Relaxed surfaces of La2O (P4/mmm)

Miller indices refer to the conventional cell with roughly a = 3.7 Å, c = 5.1 Å. A slab's termination, or an adsorbate's site, needn't be the most stable one. Unless it was free, the lattice is the bulk crystal's, which may come from another functional.

A (001) slab (4 La and 2 O atoms), relaxed in RPBE with the first 3 atoms held:
6
Lattice="3.7231 0 0 0 3.7231 0 0 0 23.4159" pbc="T T F"
La 0 0 6.747
O 0 0 9.162
La 1.862 1.862 9.162
La 0 0 11.778
La 1.862 1.862 14.441
O 0 0 14.503

A (001) slab with OH added as an adsorbate (1 H, 8 La and 5 O atoms), relaxed in RPBE with the first 6 atoms held:
14
Lattice="3.7231 3.7231 0 -3.7231 3.7231 0 0 0 23.4159" pbc="T T F"
O 0 0 6.433
O 0 3.723 6.433
La -1.862 1.862 6.501
La 1.862 1.862 6.501
La 0 0 9.162
La 0 3.723 9.162
La 1.862 1.882 11.701
La 1.862 5.565 11.695
O -3.689 3.722 11.823
O -0.035 3.722 11.823
La 0.119 3.725 14.226
La 3.604 3.725 14.226
O 1.862 3.812 15.962
H 1.862 3.22 16.732

A (001) slab with OH added as an adsorbate (1 H, 8 La and 5 O atoms), relaxed in RPBE with the first 6 atoms held:
14
Lattice="3.7231 3.7231 0 -3.7231 3.7231 0 0 0 23.4159" pbc="T T F"
O 0 0 6.433
O 0 3.723 6.433
La -1.862 1.862 6.501
La 1.862 1.862 6.501
La 0 0 9.162
La 0 3.723 9.162
O 0 0 11.729
La -1.862 1.862 11.705
La 1.862 1.862 11.705
O 0 3.723 11.838
La 0 3.723 14.147
La 0 0 14.283
O 0 0 16.479
H 0 0 17.446

A (001) slab (8 La and 4 O atoms), relaxed in RPBE with the first 6 atoms held:
12
Lattice="3.7231 3.7231 0 -3.7231 3.7231 0 0 0 23.4159" pbc="T T F"
La 0 0 6.747
La 0 3.723 6.747
O 0 0 9.162
La -1.862 1.862 9.162
La 1.862 1.862 9.162
O 0 3.723 9.162
La 0 0.012 11.766
La 0 3.711 11.766
La -1.812 5.585 14.442
La 1.812 5.585 14.442
O 0 3.855 14.494
O 0 7.314 14.494

A (001) slab with N added as an adsorbate (8 La, 1 N and 4 O atoms), relaxed in RPBE with the first 6 atoms held:
13
Lattice="3.7231 3.7231 0 -3.7231 3.7231 0 0 0 23.4159" pbc="T T F"
O 0 0 6.433
O 0 3.723 6.433
La -1.862 1.862 6.501
La 1.862 1.862 6.501
La 0 0 9.162
La 0 3.723 9.162
La -1.862 5.581 11.666
La 1.862 5.584 11.755
O 0 3.72 11.917
O 0 7.443 11.917
N 1.862 5.583 14.144
La 0.002 3.722 14.326
La 3.721 3.722 14.326

A (213) slab (40 La and 20 O atoms), relaxed in r2SCAN+rVV10:
60
Lattice="8.17 0 0 -3.268 14.1573 0 0 0 27.4279" pbc="T T F"
La 1.469 6.219 8.27
La -0.6 13.259 8.316
La 0.245 9.22 8.506
La 1.532 2.522 8.644
O -2.714 12.449 8.636
O 3.454 6.481 9.269
La 5.736 7.063 9.429
La 5.007 10.387 9.432
O 1.514 13.501 9.394
La 6.485 3.191 9.546
La 4.01 14.069 9.452
O 1.748 0.454 10.038
O 0.067 7.444 10.055
La 1.633 11.522 10.734
La 3.374 4.477 10.75
La 2.447 8.136 10.886
La 4.027 1.071 10.951
O 4.949 8.566 11.247
O 6.489 1.472 11.315
La -0.014 5.543 11.72
La 0.787 2.097 11.931
La -0.82 9.15 11.936
La -1.709 12.714 11.955
O 1.618 9.797 12.611
O 3.259 2.752 12.652
La 4.942 6.782 13.113
La 4.143 10.317 13.11
La 3.439 13.867 13.112
La 5.764 3.209 13.16
O -0.007 3.858 13.706
O -1.627 10.852 13.722
La 3.097 0.843 14.316
La 2.393 4.393 14.318
La 1.594 7.928 14.315
La 0.772 11.502 14.268
O 4.918 4.913 14.816
O 3.277 11.959 14.776
La 0.075 1.996 15.472
La -0.814 5.56 15.492
La -2.421 12.613 15.497
La -1.62 9.167 15.708
O 0.047 13.238 16.113
O 1.587 6.144 16.181
La 4.089 6.575 16.542
La 2.509 13.639 16.476
La 4.903 3.189 16.694
La 3.162 10.233 16.678
O 8.056 0.099 17.39
O 6.469 7.266 17.373
La 0.051 11.519 17.882
La 2.526 0.641 17.976
O 5.022 1.209 18.034
La 1.529 4.323 17.996
La 0.8 7.647 17.999
O 3.082 8.229 18.159
O 1.08 2.261 18.792
La 5.004 12.188 18.784
La 6.291 5.49 18.922
La 7.136 1.451 19.111
La 5.067 8.491 19.158
